Relaxed structures: P63/mmc MoSe2(0001) on Pbca PdSe2(001)

10 cells of MoSe2(0001) on 3 of PdSe2(001), with [1-100] along [010]; the film is strained by +4.7% and +2.9% in the plane and −2.0% along its normal. The learned potential PET-MAD placed the film on the substrate, for up to three pairs of terminations. DFT then relaxed up to 6 Å on each side of the interface, with the rest of the substrate held and the rest of the film rigid, and the same atoms of each slab alone.

The interface (40 Mo, 36 Pd and 152 Se atoms), relaxed in r2SCAN+rVV10:
228
Lattice="0 5.9009 0 -17.3303 0 0 0 0 60.48" pbc="T T F"
Se -13.802 2.279 7.11
Se -8.025 2.279 7.11
Se -2.249 2.279 7.11
Se -12.186 5.23 7.111
Se -6.409 5.23 7.111
Se -0.633 5.23 7.111
Pd -14.415 0.036 7.896
Pd -8.638 0.036 7.896
Pd -2.861 0.036 7.896
Pd -11.576 2.988 7.9
Pd -5.799 2.988 7.9
Pd -0.022 2.988 7.9
Se -16.687 0.716 8.554
Se -10.91 0.716 8.554
Se -5.134 0.716 8.554
Se -15.078 3.667 8.555
Se -9.301 3.667 8.555
Se -3.524 3.667 8.555
Se -13.8 0.692 10.921
Se -8.023 0.692 10.921
Se -2.246 0.692 10.921
Se -12.196 3.641 10.922
Se -6.419 3.641 10.922
Se -0.642 3.641 10.922
Pd -11.553 0 11.626
Pd -5.777 0 11.626
Pd 0 0 11.626
Pd -14.442 2.95 11.626
Pd -8.665 2.95 11.626
Pd -2.888 2.95 11.626
Se -16.684 2.25 12.348
Se -10.907 2.25 12.348
Se -5.131 2.25 12.348
Se -15.088 5.2 12.348
Se -9.311 5.2 12.348
Se -3.534 5.2 12.348
Se -13.796 2.25 14.777
Se -8.019 2.25 14.777
Se -2.242 2.25 14.777
Se -12.2 5.2 14.777
Se -6.423 5.2 14.777
Se -0.646 5.2 14.777
Pd -14.442 0 15.499
Pd -8.665 0 15.499
Pd -2.888 0 15.499
Pd -11.553 2.95 15.499
Pd -5.777 2.95 15.499
Pd 0 2.95 15.499
Se -16.684 0.701 16.22
Se -10.907 0.701 16.22
Se -5.131 0.701 16.22
Se -15.088 3.651 16.22
Se -9.311 3.651 16.22
Se -3.534 3.651 16.22
Se -13.796 0.701 18.649
Se -8.019 0.701 18.649
Se -2.242 0.701 18.649
Se -12.2 3.651 18.649
Se -6.423 3.651 18.649
Se -0.646 3.651 18.649
Pd -11.553 0 19.371
Pd -5.777 0 19.371
Pd 0 0 19.371
Pd -14.442 2.95 19.371
Pd -8.665 2.95 19.371
Pd -2.888 2.95 19.371
Se -16.684 2.25 20.093
Se -10.907 2.25 20.093
Se -5.131 2.25 20.093
Se -15.088 5.2 20.093
Se -9.311 5.2 20.093
Se -3.534 5.2 20.093
Se -13.796 2.25 22.522
Se -8.019 2.25 22.522
Se -2.242 2.25 22.522
Se -12.2 5.2 22.522
Se -6.423 5.2 22.522
Se -0.646 5.2 22.522
Pd -14.442 0 23.244
Pd -8.665 0 23.244
Pd -2.888 0 23.244
Pd -11.553 2.95 23.244
Pd -5.777 2.95 23.244
Pd 0 2.95 23.244
Se -16.687 0.699 23.958
Se -10.906 0.7 23.956
Se -5.13 0.699 23.959
Se -9.309 3.65 23.958
Se -3.534 3.65 23.959
Se -15.09 3.65 23.956
Se -13.801 0.709 26.291
Se -8.005 0.7 26.329
Se -0.659 3.644 26.342
Se -12.195 3.663 26.287
Se -2.246 0.672 26.372
Se -6.415 3.625 26.363
Pd -11.54 0.019 26.958
Pd -2.904 2.924 27.044
Pd -14.453 2.965 26.962
Pd -8.682 2.95 27.007
Pd -17.311 5.893 27.019
Pd -5.761 5.877 27.036
Se -16.661 2.24 27.739
Se -10.924 2.256 27.742
Se -15.068 5.199 27.75
Se -9.328 5.199 27.733
Se -5.125 2.203 27.796
Se -3.545 5.152 27.795
Se -13.938 1.024 30.8
Se -10.464 1.008 30.825
Se -7.015 1.013 30.802
Se -3.541 1.037 30.817
Se -0.083 1.002 30.822
Se -15.683 3.963 30.824
Se -12.209 3.971 30.799
Se -8.738 3.951 30.825
Se -5.277 3.989 30.815
Se -1.802 3.963 30.804
Mo -15.671 0.04 32.427
Mo -12.21 0.036 32.424
Mo -8.735 0.032 32.433
Mo -1.812 0.034 32.429
Mo -5.278 0.052 32.426
Mo -13.937 2.989 32.424
Mo -10.478 2.988 32.429
Mo -7.005 2.984 32.429
Mo -3.54 3.003 32.426
Mo -0.082 2.983 32.433
Se -13.938 1.018 34.041
Se -10.476 1.012 34.044
Se -7.007 1.018 34.048
Se -3.543 1.027 34.042
Se -0.078 1.01 34.047
Se -15.672 3.965 34.042
Se -12.21 3.968 34.041
Se -8.74 3.959 34.047
Se -5.275 3.977 34.042
Se -1.81 3.968 34.048
Se -15.674 0.05 37.237
Se -12.208 0.05 37.237
Se -8.742 0.05 37.237
Se -5.276 0.05 37.237
Se -1.809 0.05 37.237
Se -13.941 3.001 37.237
Se -10.475 3.001 37.237
Se -7.008 3.001 37.237
Se -3.542 3.001 37.237
Se -0.076 3.001 37.237
Mo -13.941 1.03 38.857
Mo -10.475 1.03 38.857
Mo -7.008 1.03 38.857
Mo -3.542 1.03 38.857
Mo -0.076 1.03 38.857
Mo -15.674 3.98 38.857
Mo -12.208 3.98 38.857
Mo -8.742 3.98 38.857
Mo -5.276 3.98 38.857
Mo -1.809 3.98 38.857
Se -15.674 0.05 40.478
Se -12.208 0.05 40.478
Se -8.742 0.05 40.478
Se -5.276 0.05 40.478
Se -1.81 0.05 40.478
Se -13.941 3.001 40.478
Se -10.475 3.001 40.478
Se -7.009 3.001 40.478
Se -3.543 3.001 40.478
Se -0.077 3.001 40.478
Se -13.942 1.03 43.669
Se -10.476 1.03 43.669
Se -7.01 1.03 43.669
Se -3.543 1.03 43.669
Se -0.077 1.03 43.669
Se -15.675 3.981 43.669
Se -12.209 3.981 43.669
Se -8.743 3.981 43.669
Se -5.277 3.981 43.669
Se -1.81 3.981 43.669
Mo -15.675 0.051 45.29
Mo -12.209 0.051 45.29
Mo -8.742 0.051 45.29
Mo -5.277 0.051 45.29
Mo -1.81 0.051 45.29
Mo -13.942 3.002 45.29
Mo -10.476 3.002 45.29
Mo -7.01 3.002 45.29
Mo -3.543 3.002 45.29
Mo -0.077 3.002 45.29
Se -13.942 1.03 46.91
Se -10.476 1.03 46.91
Se -7.01 1.03 46.91
Se -3.544 1.03 46.91
Se -0.078 1.03 46.91
Se -15.675 3.98 46.91
Se -12.209 3.98 46.91
Se -8.743 3.98 46.91
Se -5.277 3.98 46.91
Se -1.811 3.98 46.91
Se -15.672 0.064 50.132
Se -12.206 0.064 50.132
Se -8.74 0.064 50.132
Se -5.274 0.064 50.132
Se -1.808 0.064 50.132
Se -13.939 3.014 50.132
Se -10.473 3.014 50.132
Se -7.007 3.014 50.132
Se -3.541 3.014 50.132
Se -0.075 3.014 50.132
Mo -13.938 1.043 51.742
Mo -10.472 1.043 51.742
Mo -7.006 1.043 51.742
Mo -3.54 1.043 51.742
Mo -0.074 1.043 51.742
Mo -15.671 3.993 51.742
Mo -12.205 3.993 51.742
Mo -8.739 3.993 51.742
Mo -5.273 3.993 51.742
Mo -1.807 3.993 51.742
Se -15.67 0.066 53.358
Se -12.204 0.066 53.358
Se -8.738 0.066 53.358
Se -5.272 0.066 53.358
Se -1.806 0.066 53.358
Se -13.937 3.016 53.358
Se -10.471 3.016 53.358
Se -7.005 3.016 53.358
Se -3.539 3.016 53.358
Se -0.073 3.016 53.358

The strained slab of P63/mmc MoSe2(0001) alone (40 Mo and 80 Se atoms), relaxed in r2SCAN+rVV10:
120
Lattice="0 5.9009 0 -17.3303 0 0 0 0 35.84" pbc="T T F"
Se -13.939 0.996 6.639
Se -10.473 0.995 6.639
Se -7.007 0.995 6.639
Se -3.541 0.996 6.639
Se -0.075 0.996 6.639
Se -15.672 3.946 6.639
Se -12.206 3.946 6.639
Se -8.74 3.946 6.639
Se -5.274 3.946 6.639
Se -1.808 3.946 6.639
Mo -15.672 0.018 8.254
Mo -12.206 0.018 8.254
Mo -8.74 0.017 8.254
Mo -5.274 0.018 8.254
Mo -1.808 0.018 8.254
Mo -13.939 2.968 8.254
Mo -10.473 2.968 8.254
Mo -7.007 2.968 8.254
Mo -3.541 2.968 8.254
Mo -0.075 2.968 8.254
Se -13.939 0.996 9.87
Se -10.473 0.995 9.87
Se -7.007 0.995 9.87
Se -3.541 0.995 9.87
Se -0.075 0.996 9.87
Se -15.672 3.946 9.87
Se -12.206 3.946 9.87
Se -8.74 3.946 9.87
Se -5.274 3.946 9.87
Se -1.808 3.946 9.87
Se -15.67 0.027 13.082
Se -12.204 0.027 13.082
Se -8.738 0.027 13.082
Se -5.272 0.027 13.082
Se -1.806 0.027 13.082
Se -13.937 2.978 13.082
Se -10.471 2.978 13.082
Se -7.005 2.978 13.082
Se -3.539 2.978 13.082
Se -0.073 2.978 13.082
Mo -13.937 1.006 14.703
Mo -10.471 1.006 14.703
Mo -7.005 1.006 14.703
Mo -3.539 1.006 14.703
Mo -0.073 1.006 14.703
Mo -15.67 3.957 14.703
Mo -12.204 3.957 14.703
Mo -8.738 3.957 14.703
Mo -5.272 3.957 14.703
Mo -1.806 3.957 14.703
Se -15.671 0.027 16.323
Se -12.205 0.027 16.323
Se -8.739 0.027 16.323
Se -5.273 0.027 16.323
Se -1.807 0.027 16.323
Se -13.938 2.978 16.323
Se -10.472 2.978 16.323
Se -7.006 2.978 16.323
Se -3.54 2.978 16.323
Se -0.074 2.978 16.323
Se -13.938 1.007 19.515
Se -10.472 1.007 19.515
Se -7.006 1.007 19.515
Se -3.54 1.007 19.515
Se -0.074 1.007 19.515
Se -15.671 3.958 19.515
Se -12.205 3.958 19.515
Se -8.739 3.958 19.515
Se -5.273 3.958 19.515
Se -1.807 3.958 19.515
Mo -15.671 0.028 21.135
Mo -12.205 0.028 21.135
Mo -8.739 0.028 21.135
Mo -5.273 0.028 21.135
Mo -1.807 0.028 21.135
Mo -13.938 2.978 21.135
Mo -10.472 2.978 21.135
Mo -7.006 2.978 21.135
Mo -3.54 2.978 21.135
Mo -0.074 2.978 21.135
Se -13.939 1.006 22.756
Se -10.473 1.006 22.756
Se -7.007 1.006 22.756
Se -3.541 1.006 22.756
Se -0.075 1.006 22.756
Se -15.672 3.957 22.756
Se -12.206 3.957 22.756
Se -8.74 3.957 22.756
Se -5.274 3.957 22.756
Se -1.808 3.957 22.756
Se -15.669 0.041 25.977
Se -12.203 0.041 25.977
Se -8.737 0.041 25.977
Se -5.271 0.041 25.977
Se -1.805 0.041 25.977
Se -13.936 2.991 25.977
Se -10.47 2.991 25.977
Se -7.004 2.991 25.977
Se -3.538 2.991 25.977
Se -0.072 2.991 25.977
Mo -13.935 1.02 27.587
Mo -10.469 1.02 27.587
Mo -7.003 1.02 27.587
Mo -3.537 1.02 27.587
Mo -0.071 1.02 27.587
Mo -15.668 3.97 27.587
Mo -12.202 3.97 27.587
Mo -8.736 3.97 27.587
Mo -5.27 3.97 27.587
Mo -1.804 3.97 27.587
Se -15.667 0.043 29.203
Se -12.201 0.043 29.203
Se -8.735 0.043 29.203
Se -5.269 0.043 29.203
Se -1.802 0.043 29.203
Se -13.934 2.993 29.203
Se -10.468 2.993 29.203
Se -7.002 2.993 29.203
Se -3.535 2.993 29.203
Se -0.069 2.993 29.203
